Relaxed structures from a DFT study of a free-standing 1.17 nm thick (10-10) film of Ru (P63/mmc); 10 atomic layers, both faces Ru-terminated and cut 0.78 Å above the next layer, with 8.7 N atoms/nm² adsorbed in an ordered layer on the top face

They can include metastable forms, forms that only their symmetry keeps from distorting, and reference structures, such as a clean host or a free molecule. Many lattices were held, and may come from another functional.

A film (1 N and 10 Ru atoms), relaxed in PBEsol:
11
Lattice="2.7087 0 0 0 4.2646 0 0 0 25.2" pbc="T T F"
Ru 1.38 1.165 7.645
Ru 0.025 3.297 8.297
Ru 0.025 1.165 9.846
Ru 1.38 3.298 10.596
Ru 1.38 1.165 12.172
Ru 0.025 3.298 12.958
Ru 0.025 1.165 14.518
Ru 1.38 3.297 15.22
Ru 1.38 1.164 16.773
Ru 0.025 3.297 17.732
N 0.027 3.303 19.364

A film (1 N and 10 Ru atoms), relaxed in PBEsol:
11
Lattice="2.7087 0 0 0 4.2646 0 0 0 25.2" pbc="T T F"
Ru 1.339 1.058 7.706
Ru 2.693 3.195 8.355
Ru 2.693 1.066 9.9
Ru 1.339 3.196 10.663
Ru 1.339 1.068 12.24
Ru 2.693 3.195 13.002
Ru 2.693 1.055 14.579
Ru 1.339 3.217 15.306
Ru 1.339 1.074 16.889
Ru 2.693 3.198 17.626
N 1.339 0.027 18.478

A film (1 N and 10 Ru atoms), relaxed in r2SCAN:
11
Lattice="2.7087 0 0 0 4.2646 0 0 0 25.2" pbc="T T F"
Ru 1.339 1.059 7.638
Ru 2.693 3.195 8.317
Ru 2.693 1.065 9.861
Ru 1.339 3.197 10.645
Ru 1.339 1.07 12.23
Ru 2.693 3.196 13.006
Ru 2.693 1.054 14.584
Ru 1.339 3.213 15.327
Ru 1.339 1.067 16.926
Ru 2.693 3.197 17.675
N 1.339 0.037 18.536

A film (1 N and 10 Ru atoms, net moment 0.6 μB), relaxed in r2SCAN:
11
Lattice="2.7087 0 0 0 4.2646 0 0 0 25.2" pbc="T T F"
Ru 1.339 1.06 7.636
Ru 2.693 3.194 8.319
Ru 2.693 1.065 9.863
Ru 1.339 3.197 10.642
Ru 1.339 1.07 12.23
Ru 2.693 3.196 13.006
Ru 2.693 1.053 14.583
Ru 1.339 3.214 15.326
Ru 1.339 1.067 16.927
Ru 2.693 3.197 17.676
N 1.339 0.038 18.536

A film (1 N and 10 Ru atoms), relaxed in PBEsol:
11
Lattice="2.7087 0 0 0 4.2646 0 0 0 25.2" pbc="T T F"
Ru 1.359 1.074 7.657
Ru 0.005 3.205 8.319
Ru 0.005 1.075 9.846
Ru 1.359 3.208 10.623
Ru 1.359 1.077 12.213
Ru 0.005 3.208 12.965
Ru 0.005 1.079 14.478
Ru 1.359 3.213 15.308
Ru 1.359 1.104 16.881
Ru 0.005 3.252 17.659
N 0.005 0.921 18.297

A film (1 N and 10 Ru atoms), relaxed in r2SCAN:
11
Lattice="2.7087 0 0 0 4.2646 0 0 0 25.2" pbc="T T F"
Ru 1.359 1.078 7.592
Ru 0.005 3.21 8.278
Ru 0.005 1.078 9.808
Ru 1.359 3.211 10.602
Ru 1.359 1.078 12.2
Ru 0.005 3.207 12.97
Ru 0.005 1.075 14.485
Ru 1.359 3.208 15.333
Ru 1.359 1.088 16.914
Ru 0.005 3.24 17.722
N 0.005 0.943 18.341

A film (1 N and 10 Ru atoms, net moment 0.6 μB), relaxed in r2SCAN:
11
Lattice="2.7087 0 0 0 4.2646 0 0 0 25.2" pbc="T T F"
Ru 1.359 1.078 7.59
Ru 0.005 3.21 8.282
Ru 0.005 1.078 9.809
Ru 1.359 3.211 10.6
Ru 1.359 1.078 12.2
Ru 0.005 3.208 12.97
Ru 0.005 1.075 14.484
Ru 1.359 3.208 15.332
Ru 1.359 1.088 16.914
Ru 0.005 3.239 17.723
N 0.005 0.944 18.341
